Relaxed structures: amorphous SiO2/HfO2 with an oxide layer of 50% Ag and 50% Nd

Each slab has the added oxide between SiO2 below and HfO2 above. Learned potentials melted, quenched and relaxed it. DFT then relaxed only its middle, for up to 12 steps.

A slab (Ag4Hf24Nd4O104Si24), relaxed in r2SCAN:
160
Lattice="10.5 0 0 0 10.5 0 0 0 29" pbc="T T F"
O 8.751 1.072 5.281
O 0.899 1.515 5.398
O 9.747 3.645 5.488
O 7.981 8.925 5.558
O 6.188 0.344 5.758
O 3.649 1.097 5.813
O 9.071 6.394 5.765
Si 9.928 2.061 5.868
Si 7.746 10.481 5.998
O 7.373 4.471 6.137
Si 8.949 4.845 6.27
Si 2.13 1.106 6.396
Si 8.864 7.868 6.44
O 10.311 8.581 6.519
Si 5.07 1.144 6.611
O 5.533 2.681 6.777
O 1.906 10.106 6.973
Si 6.373 3.944 7.288
O 9.815 1.931 7.497
O 2.064 2.247 7.529
O 8.029 0.079 7.604
O 5.334 5.141 7.629
Si 0.784 9.171 7.656
O 9.45 4.824 7.827
O 8.181 7.773 7.925
O 4.922 0.519 8.111
O 1.421 7.861 8.341
Si 9.256 0.728 8.436
O 7.304 3.575 8.581
O 10.433 10.126 8.668
O 3.167 4.187 8.778
Si 4.35 5.271 8.897
Si 2.384 2.801 8.993
O 3.718 6.763 8.977
Si 8.382 4.702 9.086
O 6.054 8.527 9.133
Si 4.963 9.793 9.266
Si 7.492 7.731 9.36
O 3.433 9.211 9.398
Si 2.614 7.813 9.45
O 7.64 6.056 9.6
O 0.953 2.707 9.733
O 8.637 1.245 9.838
O 3.636 2.263 9.991
O 5.074 4.711 10.226
O 8.978 3.752 10.366
O 6.308 2.471 10.523
O 0.813 5.062 10.571
O 8.316 8.43 10.551
O 5.265 10.419 10.718
Si 7.874 2.303 10.813
Si 4.833 3.151 10.761
Si 0.223 3.589 10.885
O 1.923 7.427 10.882
Si 0.922 6.32 11.576
O 9.892 6.747 11.793
Si 9.124 8.173 12.017
Si 4.534 10.389 12.193
O 0.24 3.06 12.335
O 4.532 3.35 12.303
O 10.328 9.222 12.274
O 3.123 0.706 12.378
O 8.087 2.039 12.351
Ag 10.261 0.944 12.547
Ag 7.419 10.178 12.539
O 4.146 8.905 12.674
O 1.553 5.91 12.995
O 5.506 0.832 13.113
O 7.955 8.078 13.133
Ag 4.993 6.984 13.19
Nd 1.887 9.516 13.59
Hf 3.936 2.167 13.817
O 2.597 3.63 14.276
Si 1.971 5.125 14.361
Nd 7.353 1.957 14.635
O 0.305 0.075 14.755
O 3.178 6.102 14.874
O 2.832 0.918 14.963
O 8.231 0 15.2
O 5.441 9.689 15.332
O 5.229 2.414 15.399
O 5.643 6.342 15.415
Nd 7.071 8.204 15.45
O 0.912 4.957 15.539
Si 9.682 9.965 15.683
O 8.676 3.377 15.78
O 9.406 8.344 15.838
Ag 9.305 5.661 15.862
O 2.476 8.887 15.941
Si 4.264 5.895 16.079
Hf 3.92 10.297 16.207
Nd 1.906 3.089 16.674
O 4.171 4.421 16.785
O 10.039 10.181 17.28
O 3.72 6.742 17.399
O 7.816 6.808 17.372
O 3.695 1.533 17.48
O 7.157 1.638 17.464
Hf 5.386 2.837 17.618
O 0.108 2.181 17.659
Hf 8.733 3.012 17.694
O 0.429 7.269 17.805
Hf 2.277 8.183 17.829
O 7.27 9.315 17.806
O 6.916 4.146 18.002
Hf 9.085 8.361 18.031
O 4.022 9.419 18.084
O 1.875 4.604 18.518
O 9.309 4.613 18.787
O 1.714 9.773 18.945
Hf 7.369 5.794 19.016
Hf 7.36 0.317 19.078
Hf 0.163 0.637 19.063
Hf 3.776 5.447 19.123
Hf 3.503 0.483 19.233
O 4.599 3.706 19.21
Hf 0.399 5.763 19.16
O 5.488 1.206 19.492
O 8.86 1.76 19.543
O 5.536 6.521 19.544
O 9.132 9.737 19.543
O 2.19 6.928 19.646
O 1.934 1.684 19.665
O 9.022 6.988 19.66
O 0.246 0.445 21.273
O 3.747 0.44 21.271
O 7.251 0.439 21.271
O 0.253 5.696 21.278
O 3.745 5.688 21.276
O 7.246 5.689 21.273
O 0.248 2.973 21.464
O 3.748 2.966 21.468
O 7.25 2.966 21.467
O 0.25 8.221 21.467
O 3.748 8.215 21.47
O 7.25 8.215 21.468
Hf 1.996 1.855 21.753
Hf 5.498 1.853 21.755
Hf 9 1.853 21.757
Hf 1.998 7.102 21.762
Hf 5.498 7.102 21.759
Hf 9 7.104 21.758
Hf 0.249 4.439 22.859
Hf 3.748 4.437 22.859
Hf 7.249 4.437 22.857
Hf 0.249 9.691 22.857
Hf 3.749 9.689 22.855
Hf 7.25 9.688 22.856
O 1.997 0.483 23.226
O 5.498 0.481 23.228
O 8.997 0.482 23.232
O 1.999 5.732 23.238
O 5.497 5.73 23.231
O 8.996 5.731 23.229
O 1.996 3.289 23.283
O 5.499 3.289 23.281
O 9 3.29 23.285
O 1.999 8.543 23.286
O 5.499 8.54 23.282
O 9 8.54 23.284

A slab (Ag4Hf24Nd4O104Si24), relaxed in r2SCAN:
160
Lattice="10.5 0 0 0 10.5 0 0 0 30" pbc="T T F"
O 8.5 3.417 5.366
O 6.526 1.433 5.884
Si 7.221 2.867 6.285
O 3.839 0.305 6.454
O 5.876 3.805 6.498
Si 9.366 3.855 6.755
Si 5.399 0.698 6.851
O 9.153 5.465 6.908
O 0.466 3.497 6.975
O 6.089 9.77 7.118
O 1.533 9.385 7.305
Si 2.679 0.043 7.602
O 8.234 2.994 7.638
O 3.312 3.668 7.599
O 7.688 7.738 7.696
O 1.906 1.447 7.834
Si 4.943 3.433 7.809
Si 1.785 3.06 7.9
O 5.182 1.82 8.041
Si 8.811 6.591 8.029
O 10.291 7.312 8.221
Si 6.584 8.789 8.286
Si 1.046 8.331 8.484
O 2.461 7.602 8.927
O 5.242 8.067 8.908
O 3.459 9.999 8.948
O 5.672 4.279 8.989
O 8.081 5.749 9.226
O 7.314 9.8 9.335
O 1.367 3.552 9.397
Si 3.756 8.474 9.479
O 0.505 9.265 9.698
Ag 7.952 1.895 9.756
Si 6.772 5.069 9.986
O 5.895 6.142 10.812
Si 0.889 3.508 10.941
O 9.802 3.136 11.046
O 7.372 3.926 10.966
O 4.096 8.198 11.043
Si 7.421 9.805 10.967
O 6.505 0.599 11.329
Si 0.079 9.471 11.265
O 9 9.974 11.3
O 1.963 2.438 11.489
Ag 4.242 4.041 11.569
O 6.765 8.459 11.551
O 3.818 0.588 11.658
O 1.047 4.891 11.699
Si 5.433 7.465 11.679
O 1.106 0.075 11.813
Si 8.611 3.704 12.101
Si 2.34 1.034 12.185
O 0.223 8.162 12.169
Si 5.26 0.778 12.441
O 3.323 5.763 12.498
O 5.285 2.385 12.833
O 8.258 2.394 12.977
O 8.853 4.966 12.987
Si 1.929 5.272 13.051
O 5.342 7.239 13.248
O 5.517 10.302 13.632
O 2.462 1.291 13.758
Si 0.339 7.828 13.792
O 0.947 6.286 13.903
O 1.979 3.907 13.967
O 5.601 4.685 14.02
Si 5.441 3.11 14.318
O 9.353 7.729 14.43
Si 5.103 6.183 14.521
Si 8.216 2.017 14.587
O 1.337 8.819 14.566
O 8.438 0.46 14.734
Si 2.538 2.595 14.736
Nd 7.16 9.1 14.766
O 6.708 2.495 15.087
O 4.103 2.804 15.165
Nd 9.197 5.478 15.238
O 3.697 6.183 15.269
Ag 3.404 8.884 15.346
O 9.236 2.955 15.442
O 6.389 6.738 15.396
Ag 0.215 10.046 15.935
O 1.725 2.209 16.026
O 5.311 9.08 16.37
O 0.447 4.755 16.634
O 7.935 8.898 16.991
Hf 0.099 2.741 17.058
O 7.997 5.865 17.226
Nd 2.332 5.958 17.238
Hf 6.462 7.401 17.353
O 9.932 0.735 17.543
O 4.599 6.583 17.81
Nd 4.774 0.028 18.241
O 9.451 3.437 18.625
O 1.334 2.221 18.682
Hf 8.324 10.069 18.706
O 3.11 4.402 18.758
O 6.31 8.973 18.815
O 10.105 9.003 18.844
O 6.289 3.896 18.912
O 2.709 9.698 18.89
Hf 8.156 4.933 18.985
O 6.882 1.032 19.143
Hf 0.872 0.215 19.259
Hf 4.806 5.29 19.361
O 6.681 6.434 19.386
O 1.563 7.066 19.501
O 4.363 1.738 19.782
O 9.494 0.823 20.017
O 9.314 6.098 20.017
Hf 6.195 2.509 20.346
Hf 2.693 2.866 20.282
Hf 10.195 7.763 20.369
Hf 2.895 8.265 20.393
Hf 10.066 2.683 20.479
Hf 6.221 8.021 20.547
O 4.42 6.84 20.582
O 8.168 8.892 20.686
O 1.357 1.378 20.873
O 8.114 3.607 20.852
O 1.098 4.004 20.933
O 4.688 9.352 20.89
O 4.624 3.954 20.96
O 1.151 9.217 20.966
O 2.897 2.762 22.567
O 6.394 2.766 22.57
O 9.9 2.769 22.566
O 2.899 8.014 22.558
O 6.398 8.017 22.562
O 9.898 8.019 22.566
O 2.9 0.04 22.761
O 6.4 0.045 22.755
O 9.9 0.045 22.753
O 2.898 5.288 22.754
O 6.399 5.292 22.757
O 9.897 5.296 22.764
Hf 1.145 4.177 23.049
Hf 4.648 4.173 23.048
Hf 1.149 9.428 23.044
Hf 4.65 9.427 23.045
Hf 8.15 9.428 23.045
Hf 8.149 4.18 23.051
Hf 9.9 1.512 24.147
Hf 2.899 6.761 24.142
Hf 6.399 6.764 24.146
Hf 2.899 1.511 24.151
Hf 6.399 1.51 24.151
Hf 9.899 6.766 24.151
O 1.145 2.804 24.523
O 4.644 2.806 24.527
O 8.151 2.804 24.521
O 1.151 8.056 24.517
O 4.648 8.056 24.516
O 8.148 8.058 24.519
O 1.147 0.362 24.573
O 4.652 0.364 24.572
O 8.15 0.363 24.573
O 1.151 5.615 24.575
O 4.649 5.615 24.568
O 8.146 5.616 24.579

A slab (Ag4Hf24Nd4O104Si24), relaxed in r2SCAN:
160
Lattice="10.5 0 0 0 10.5 0 0 0 29" pbc="T T F"
O 1.021 2.878 5.33
O 8.848 3.365 5.31
O 9.662 0.844 5.46
O 3.728 3.622 5.495
O 1.872 5.429 5.517
O 8.555 5.945 5.54
O 8.934 8.699 5.457
O 5.6 1.878 5.798
Si 10.038 2.383 5.85
O 6.349 4.383 5.792
Si 2.183 3.877 5.925
Si 7.954 4.515 6.056
O 3.03 7.819 6.144
Si 5.149 3.364 6.244
Si 8.817 10.15 6.192
Si 9.135 7.288 6.259
O 4.617 9.996 6.312
O 7.244 10.468 6.309
O 0.26 7.228 6.436
Si 1.817 6.752 6.472
Si 5.798 0.552 6.689
Si 4.233 8.568 6.979
O 5.679 7.827 7.174
O 10.024 2.492 7.478
O 2.139 3.711 7.546
O 8.223 7.359 7.618
O 8.171 4.303 7.671
O 9.385 9.998 7.693
O 4.959 3.397 7.871
O 2.187 6.271 7.983
O 5.723 0.973 8.271
Si 6.803 7.678 8.343
Si 9.48 3.697 8.42
O 0.044 4.913 8.522
O 3.749 8.803 8.493
O 1.15 9.013 8.491
Si 1.66 4.864 8.579
Si 10.202 9.527 8.975
Si 5.312 2.329 9.054
O 6.403 6.38 9.203
O 6.889 8.972 9.279
Si 2.492 8.875 9.418
O 9.026 3.303 9.926
O 0.056 0.325 9.954
O 4.014 2.146 9.982
O 9.347 8.583 9.988
O 6.506 2.72 10.082
O 2.003 4.707 10.155
O 2.606 10.247 10.24
O 2.598 7.643 10.433
Si 7.844 8.869 10.615
Si 7.703 3.485 10.85
Si 6.423 6.309 10.813
Si 1.313 0.371 10.968
O 7.208 4.967 11.205
O 1.762 1.872 11.334
O 4.879 6.321 11.284
O 7.305 7.537 11.405
Si 3.376 2.194 11.467
O 7.692 10.181 11.467
Si 3.542 7.178 11.661
Si 2.094 4.686 11.804
O 3.388 3.715 12.04
Ag 5.83 0.304 12.084
O 1.115 9.97 12.283
O 8.08 2.933 12.352
O 2.514 6.152 12.403
O 4.057 1.276 12.593
O 4.037 8.404 12.562
Ag 9.09 0.952 12.677
O 0.869 4.3 12.762
Ag 5.11 2.805 13.745
O 9.562 9.623 13.813
Si 0.655 9.706 13.805
Ag 0.812 2.39 13.857
Si 7.964 3.474 13.946
O 6.565 4.269 14.219
Hf 4.703 8.243 14.423
O 9.123 4.44 14.474
O 1.368 8.423 14.548
Nd 0.483 5.956 14.62
O 1.151 0.397 14.845
O 7.903 2.103 14.833
O 6.567 7.933 14.767
O 3.914 6.552 14.952
O 9.194 7.058 15.238
Nd 7.372 5.908 15.723
Nd 8.384 9.176 15.711
O 3.896 9.523 15.678
O 6.381 0.114 16.135
Hf 1.748 9.533 16.332
O 1.667 5.484 16.543
Hf 7.229 1.859 16.695
Hf 3.546 6.202 16.831
O 10.437 8.951 17.07
O 5.512 6.644 17.23
O 2.78 0.491 17.425
O 8.765 0.914 17.385
O 2.71 8.025 17.415
Hf 4.834 10.351 17.361
O 7.022 3.759 17.47
O 3.831 4.32 17.547
O 7.951 7.727 17.646
O 9.652 4.714 17.913
O 5.457 1.744 17.957
O 5.568 9.037 18.551
Nd 1.261 4.575 18.687
Hf 5.011 3.602 18.829
Hf 9.599 8.098 18.841
O 0.72 2.175 18.894
Hf 6.401 7.28 18.881
Hf 8.162 4.465 19.058
O 0.658 6.897 19.124
Hf 9.642 0.928 19.189
Hf 2.26 0.95 19.301
O 6.172 5.228 19.296
O 0.762 9.976 19.273
Hf 2.29 7.986 19.381
O 3.242 6.294 19.581
O 8.52 2.597 19.727
O 3.351 2.692 19.705
O 8.412 6.459 19.719
O 8.665 9.677 19.703
O 3.293 9.741 19.783
O 4.777 0.963 21.381
O 10.024 0.961 21.361
O 4.774 4.462 21.38
O 10.024 4.455 21.365
O 4.777 7.957 21.379
O 10.024 7.961 21.363
O 2.248 0.96 21.568
O 7.495 0.957 21.565
O 2.25 4.456 21.571
O 7.495 4.458 21.558
O 2.251 7.961 21.57
O 7.496 7.957 21.555
Hf 8.613 2.708 21.843
Hf 8.615 6.207 21.843
Hf 8.613 9.707 21.842
Hf 3.366 2.707 21.866
Hf 3.367 6.209 21.863
Hf 3.365 9.71 21.863
Hf 0.772 0.957 22.951
Hf 6.031 0.956 22.962
Hf 0.776 4.455 22.953
Hf 6.032 4.457 22.96
Hf 0.776 7.958 22.951
Hf 6.033 7.955 22.958
O 4.737 2.711 23.34
O 9.982 2.707 23.318
O 4.736 6.209 23.339
O 9.983 6.208 23.317
O 4.736 9.71 23.335
O 9.98 9.713 23.317
O 1.924 2.705 23.387
O 7.18 2.708 23.376
O 1.922 6.207 23.38
O 7.18 6.207 23.374
O 1.921 9.708 23.384
O 7.179 9.701 23.376

A slab (Ag4Hf24Nd4O104Si24), relaxed in r2SCAN:
160
Lattice="10.5 0 0 0 10.5 0 0 0 29" pbc="T T F"
O 0.058 4.29 5.242
O 0.013 8.662 5.234
O 8.322 10.027 5.313
O 9.067 2.102 5.351
O 1.52 6.485 5.485
O 8.272 7.332 5.508
O 6.614 1.457 5.632
O 2.605 4.09 5.607
O 2.578 8.879 5.574
O 8.034 4.657 5.704
Si 9.26 3.594 5.911
Si 9.034 8.709 5.883
Si 8.101 0.973 5.987
Si 1.323 4.971 5.982
Si 1.286 8.006 5.962
O 4.821 10.1 5.997
O 4.25 2.17 6.091
O 4.728 7.453 6.128
O 4.949 4.838 6.43
Si 3.943 8.838 6.424
Si 5.319 1.043 6.487
Si 3.852 3.66 6.519
Si 8.076 6.075 6.511
Si 5.199 6.271 7.134
O 6.773 6.34 7.395
O 9.481 3.463 7.528
O 9.126 8.83 7.508
O 8.233 0.871 7.609
O 1.112 4.947 7.61
O 9.29 6.03 7.593
O 1.049 8.034 7.575
O 3.565 8.89 8.003
O 5.707 0.946 8.077
O 3.523 3.583 8.079
Si 10.117 4.784 8.232
Si 10.39 8.672 8.511
O 4.507 6.543 8.581
Si 7.152 0.854 8.829
O 1.491 1.993 8.856
O 0.35 10.112 9.12
Si 2.796 2.897 9.306
Si 3.85 7.896 9.259
O 7.214 10 9.734
O 10.184 4.66 9.793
O 9.963 7.747 9.769
Si 0.659 0.999 9.883
O 7.309 2.049 9.886
O 3.775 1.78 10.009
O 2.57 7.534 10.065
O 5.071 8.489 10.174
O 9.79 1.64 10.447
O 2.581 4.083 10.415
Ag 6.188 5.691 10.41
O 7.494 7.638 10.733
Si 6.494 8.955 10.743
Si 8.371 2.093 11.132
Si 9.089 7.524 11.103
O 1.65 0.805 11.191
Si 9.767 4.571 11.342
Si 3.197 1.285 11.442
O 8.364 3.733 11.428
O 9.399 6.085 11.765
Si 3.3 4.213 11.887
O 4.719 4.975 11.873
Ag 1.957 7.828 11.918
O 3.979 0.111 12.149
O 0.333 3.802 12.216
O 9.443 8.62 12.221
O 6.285 9.453 12.274
O 3.302 2.63 12.367
O 7.985 1.363 12.473
O 2.559 4.855 13.2
Si 5.053 10 13.228
Ag 6.903 4.282 13.267
O 6.689 6.657 13.626
Nd 4.48 6.476 13.777
O 1.097 8.154 13.763
Si 9.985 8.54 13.763
Hf 1.202 3.263 13.927
O 4.199 8.808 13.929
O 5.576 0.65 14.246
O 9.947 10.04 14.328
O 2.343 1.676 14.469
O 9.819 2.591 14.57
Nd 8.119 0.85 14.66
O 9.297 7.399 14.658
Nd 2.009 10.021 14.996
O 5.421 3.62 15.072
Ag 1.5 6.776 15.333
O 0.819 4.508 15.396
Hf 7.47 7.024 15.414
Hf 4.22 1.956 15.588
O 7.857 5.028 15.806
O 5.42 6.532 15.887
Hf 9.484 3.855 16.139
O 7.445 9.013 16.063
O 3.662 0.247 16.386
O 3.047 3.142 16.581
O 7.952 2.643 16.729
Hf 6.218 4.086 16.817
O 0.665 10.082 16.848
O 2.617 5.984 16.928
O 5.557 2.081 17.324
O 0.281 2.621 17.328
Hf 1.776 4.261 17.486
Hf 4.435 6.769 17.555
O 3.022 8.375 17.605
O 10.152 5.084 17.683
O 8.687 0.371 17.813
O 7.8 6.819 17.779
O 5.013 4.994 18.046
Hf 7.615 8.898 18.018
O 5.624 8.293 18.134
Hf 0.017 0.947 18.219
Hf 1.173 8.588 18.192
O 9.643 8.305 18.345
Hf 7.282 1.771 18.497
Nd 4.263 10.133 18.487
Hf 9.403 6.356 18.994
O 6.466 0.013 19.072
O 1.469 10.314 19.135
O 7.035 3.632 19.233
O 2.114 3.859 19.34
O 1.02 6.943 19.364
O 8.211 1.39 20.343
O 0.297 1.722 20.383
O 3.329 9.565 20.561
O 10.445 5.061 20.666
O 8.272 6.127 20.746
O 8.444 8.958 20.802
O 4.856 5.341 20.863
O 5.76 8.716 20.944
Hf 1.649 0.165 21.144
Hf 1.363 3.51 21.108
Hf 6.347 3.823 21.129
Hf 6.789 0.061 21.211
O 5.652 1.901 21.284
Hf 1.255 6.772 21.366
O 0.797 8.741 21.48
O 2.676 2.061 21.635
Hf 6.927 7.245 21.891
Hf 9.347 1.746 22.054
O 2.291 4.967 22.114
O 7.98 3.241 22.176
Hf 9.136 5.054 22.271
Hf 4.135 8.881 22.347
Hf 9.52 9.025 22.513
O 6.857 5.317 22.578
O 2.838 7.295 22.573
O 8.169 0.203 22.72
O 0.168 0.297 22.664
Hf 4.262 1.652 22.717
O 10.443 3.435 22.697
Hf 4.145 5.554 22.677
O 10.219 6.714 22.757
O 5.453 10.462 22.837
O 2.94 10.444 22.877
O 5.224 7.267 23.11
O 4.593 3.602 23.192
O 7.986 8.003 23.284

A slab (Ag4Hf24Nd4O104Si24), relaxed in r2SCAN:
160
Lattice="10.5 0 0 0 10.5 0 0 0 29" pbc="T T F"
O 4.976 3.59 5.451
O 7.311 4.863 5.503
O 5.118 6.359 5.511
O 6.064 8.851 5.563
O 5.819 0.955 5.652
O 8.28 0.032 5.784
O 0.345 1.408 5.83
O 8.697 2.614 5.757
O 3.318 1.573 5.929
Si 5.746 4.946 5.968
Si 4.845 2.131 6.203
Si 5.002 7.804 6.241
O 3.46 8.271 6.166
Si 6.719 10.214 6.188
Si 9.296 1.217 6.333
Si 8.514 4.124 6.315
O 9.864 5.05 6.261
Si 1.825 1.175 6.507
O 1.703 10.051 6.513
O 1.164 7.209 6.718
Si 2.095 8.552 6.993
Si 0.31 5.913 7.292
O 5.679 4.941 7.6
O 5.481 2.404 7.713
O 1.847 2.175 7.795
O 7.958 3.794 7.811
O 5.318 7.782 7.841
O 6.62 9.999 7.825
O 9.252 0.925 7.963
O 1.253 4.799 8.025
Si 6.4 3.652 8.284
O 9.771 6.56 8.318
O 2.117 8.838 8.592
Si 1.799 3.466 8.774
Si 5.643 9.071 8.774
O 8.858 8.914 8.992
O 4.357 10.012 9.092
Si 8.788 0.063 9.264
O 3.303 3.552 9.457
Si 9.39 7.503 9.546
Si 3.012 9.426 9.807
O 7.497 0.847 9.945
O 6.587 3.426 9.865
O 0.811 3.174 10.069
O 6.402 8.746 10.123
O 9.983 0.153 10.326
O 8.202 6.802 10.388
O 0.148 7.566 10.544
O 5.738 6.296 10.64
O 2.088 10.482 10.612
Si 6.671 2.018 10.738
O 5 1.802 10.892
Si 3.867 2.983 10.885
O 3.572 8.324 10.858
Si 6.84 7.471 10.995
Si 0.647 0.027 11.399
Si 1.01 2.852 11.674
O 2.622 2.615 11.839
O 4.489 4.185 11.785
Ag 8.778 4.897 12.047
Si 5.299 5.551 11.981
Si 0.461 7.66 12.134
O 0.491 1.398 12.236
O 7.274 2.3 12.191
O 1.925 7.003 12.323
Si 3.329 7.783 12.367
O 0.506 9.274 12.41
O 6.955 7.842 12.524
O 0.259 3.863 12.656
O 4.397 6.628 12.836
O 6.553 5.109 12.882
O 10.001 6.874 13.121
O 3.313 8.963 13.462
Nd 5.949 2.97 13.918
Nd 6.763 6.781 14.511
Nd 9.849 2.964 14.662
O 8.645 5.2 14.781
O 5.062 1.1 14.974
Ag 3.098 1.619 15.048
Hf 10.102 6.512 15.127
O 9.371 0.506 15.244
O 5.229 4.776 15.243
O 8.839 8.176 15.22
Ag 2.959 4.827 15.299
O 1.555 7.391 15.3
Hf 2.998 8.62 15.386
O 1.209 2.071 15.471
O 0.711 4.796 15.713
O 4.778 7.838 15.718
Si 8.663 9.682 15.818
O 6.961 2.781 16.075
O 7.082 9.864 16.125
Hf 6.002 0.995 16.724
Hf 5.899 4.379 17.09
O 6.907 6.357 17.119
O 2.324 9.55 17.111
Nd 0.524 0.835 17.201
O 9.583 6.228 17.301
O 9.362 9.594 17.346
O 9.814 2.894 17.422
O 4.795 2.655 17.493
O 4.461 5.957 17.565
Hf 5.481 7.78 17.62
O 4.924 9.853 17.607
Hf 0.444 4.705 17.73
O 1.493 6.353 18.346
Ag 0.821 8.409 18.272
O 7.352 1.056 18.446
O 2.192 3.988 18.464
O 7.329 4.319 18.631
O 2.201 1.084 18.785
Hf 8.305 6.319 18.788
O 7.077 8.154 18.897
Hf 3.404 9.945 18.917
Hf 8.54 2.702 18.967
Hf 3.524 2.614 19.053
Hf 3.21 5.89 19.069
Hf 8.337 9.775 19.068
O 4.133 7.899 19.296
O 9.684 0.919 19.496
O 9.741 4.531 19.476
O 9.544 7.978 19.537
O 4.598 0.92 19.599
O 4.516 4.365 19.598
O 3.262 6.186 21.147
O 8.51 6.191 21.147
O 3.26 9.703 21.144
O 8.508 9.701 21.143
O 3.26 2.693 21.152
O 8.511 2.689 21.151
O 5.786 2.688 21.341
O 0.532 6.188 21.344
O 5.784 6.184 21.348
O 0.533 9.693 21.341
O 5.782 9.688 21.344
O 0.535 2.691 21.351
Hf 4.667 0.939 21.633
Hf 9.917 0.941 21.636
Hf 4.667 4.435 21.638
Hf 9.919 4.438 21.639
Hf 4.673 7.937 21.634
Hf 9.92 7.941 21.631
Hf 2.003 2.69 22.738
Hf 7.25 2.686 22.734
Hf 2.005 6.188 22.73
Hf 7.255 6.185 22.733
Hf 2.004 9.693 22.728
Hf 7.255 9.69 22.73
O 3.293 0.941 23.107
O 8.542 0.938 23.108
O 3.295 4.44 23.11
O 8.543 4.44 23.107
O 3.297 7.942 23.1
O 8.547 7.942 23.1
O 0.851 0.938 23.162
O 6.1 0.939 23.159
O 0.854 4.442 23.165
O 6.103 4.434 23.163
O 0.858 7.941 23.153
O 6.108 7.936 23.159

A slab (Ag4Hf24Nd4O104Si24), relaxed in r2SCAN:
160
Lattice="10.5 0 0 0 10.5 0 0 0 30" pbc="T T F"
O 4.485 0.013 5.339
O 4.401 7.62 5.402
O 4.502 2.638 5.885
Si 3.951 9.093 5.938
O 2.312 8.982 5.979
O 3.802 5.15 6.081
Si 5.057 1.201 6.336
O 6.688 1.162 6.501
O 2.048 3.235 6.713
Si 3.596 3.694 6.729
Si 4.222 6.594 6.682
O 0.42 6.954 7.116
Si 1.615 8.083 7.188
O 10.227 4.294 7.339
O 8.996 0.065 7.388
O 5.656 6.439 7.425
O 4.698 9.013 7.402
O 8.428 6.353 7.614
O 2.917 7.122 7.597
Si 7.608 0.792 7.817
Si 0.862 3.185 7.814
O 4.47 0.941 7.853
Si 9.959 5.845 7.855
O 0.477 1.61 7.996
O 0.916 9.347 7.989
Si 10.395 0.1 8.25
O 4.059 3.789 8.277
Si 6.963 6.134 8.317
Si 5.059 10.08 8.549
O 6.933 4.547 8.607
O 8.03 2.126 8.688
O 6.671 10.283 8.716
O 1.39 3.783 9.24
Si 7.123 3.222 9.46
O 10.219 5.751 9.473
O 5.713 2.471 9.697
Si 4.178 3.034 9.714
O 6.953 6.929 9.68
O 10.061 10.409 9.822
O 3.144 1.786 9.975
O 4.41 10.041 10.045
Si 0.75 4.818 10.339
O 1.039 8.22 10.441
O 8.845 8.339 10.838
Si 10.241 9.144 10.8
O 7.762 3.682 10.852
Si 3.654 0.643 11.017
O 4.113 3.862 11.132
O 1.803 5.824 11.061
Si 7.513 7.404 11.105
O 3.694 7.668 11.149
Si 2.12 7.376 11.358
O 0.093 3.931 11.513
O 6.253 8.361 11.531
Ag 6.775 10.477 11.671
O 2.474 10.464 11.876
O 4.62 1.449 12.06
O 7.789 6.34 12.251
Si 4.843 7.933 12.307
O 0.071 9.761 12.289
O 7.878 1.576 12.426
Si 7.587 3.112 12.351
Si 4.523 3.046 12.525
O 6.08 3.53 12.924
O 1.85 8.012 12.857
Si 1.585 9.633 12.946
Si 10.308 3.702 13.094
O 5.032 6.652 13.213
O 4.642 9.256 13.233
O 8.664 3.902 13.316
Ag 9.164 7.396 13.444
Ag 8.936 10.464 13.65
O 0.222 2.264 13.713
O 3.586 3.212 13.784
O 0.646 4.767 13.992
O 1.59 10.1 14.495
Nd 6.353 5.507 14.569
O 7.521 9.475 14.832
Hf 5.501 9.24 15.06
Ag 9.08 2.085 15.284
Nd 1.93 2.736 15.319
O 10.101 7.887 15.265
Hf 0.019 5.818 15.609
O 8.472 5.793 15.729
O 1.939 6.874 15.663
O 6.38 7.538 15.83
O 3.765 8.376 15.848
O 5.338 0.463 15.945
O 4.405 5.588 15.925
Hf 1.498 8.859 16.103
Si 3.466 6.834 16.31
Hf 8.199 8.226 16.36
O 10.306 3.876 16.478
O 6.125 3.573 16.658
O 2.482 4.194 17.113
O 8.144 2.069 17.195
Hf 6.183 1.563 17.324
O 1.339 1.755 17.442
O 10.44 8.945 17.416
O 0.456 6.059 17.524
O 7.546 9.834 17.575
Hf 4.442 4.359 17.71
Nd 8.067 4.517 17.674
O 2.508 9.791 17.724
O 4.259 2.27 17.852
O 3.365 6.806 17.94
O 8.344 7.129 18.069
Nd 9.757 0.638 18.228
Hf 0.799 3.968 18.278
O 6.136 5.469 18.411
Hf 2.748 1.2 18.882
Hf 10.144 7.312 18.87
O 5.229 8.49 18.926
Hf 3.141 8.478 19.198
O 6.426 1.143 19.384
O 9.886 2.675 19.373
Hf 6.953 9.627 19.523
O 10.377 5.263 19.643
O 4.118 4.78 19.708
O 1.897 3.042 19.764
Hf 5.452 6.581 19.914
O 1.216 8.148 19.895
O 9.014 9.653 19.891
O 1.107 0.517 20.016
O 3.525 10.148 20.245
O 4.094 2.004 20.468
O 6.859 7.941 20.605
O 9.409 7.217 20.8
O 3.76 7.335 20.91
Hf 0.395 2.07 21.128
Hf 3.216 3.783 21.247
Hf 5.774 1.849 21.495
Hf 10.411 9.025 21.507
Hf 0.054 5.576 21.642
O 6.352 5.75 21.561
O 6.614 10.443 21.707
O 2.069 5.314 21.852
Hf 2.972 0.222 22.087
O 10.162 3.647 22.134
O 10.121 0.479 22.23
Hf 7.835 7.266 22.169
O 2.22 2.151 22.259
O 7.642 2.354 22.425
O 4.854 3.774 22.361
O 1.687 9.277 22.391
O 0.6 7.188 22.639
Hf 2.692 7.346 22.642
O 8.777 8.945 22.786
O 4.689 0.965 22.911
O 8.898 5.688 22.875
Hf 8.41 0.603 23.345
O 3.809 9.079 23.343
Hf 5.728 9.53 23.324
Hf 5.496 5.488 23.384
O 6.294 7.558 23.495
Hf 8.534 3.73 23.56
O 3.742 6.219 23.887
O 6.88 4.489 24.358
O 9.133 2.075 24.464
O 6.968 10.411 24.515
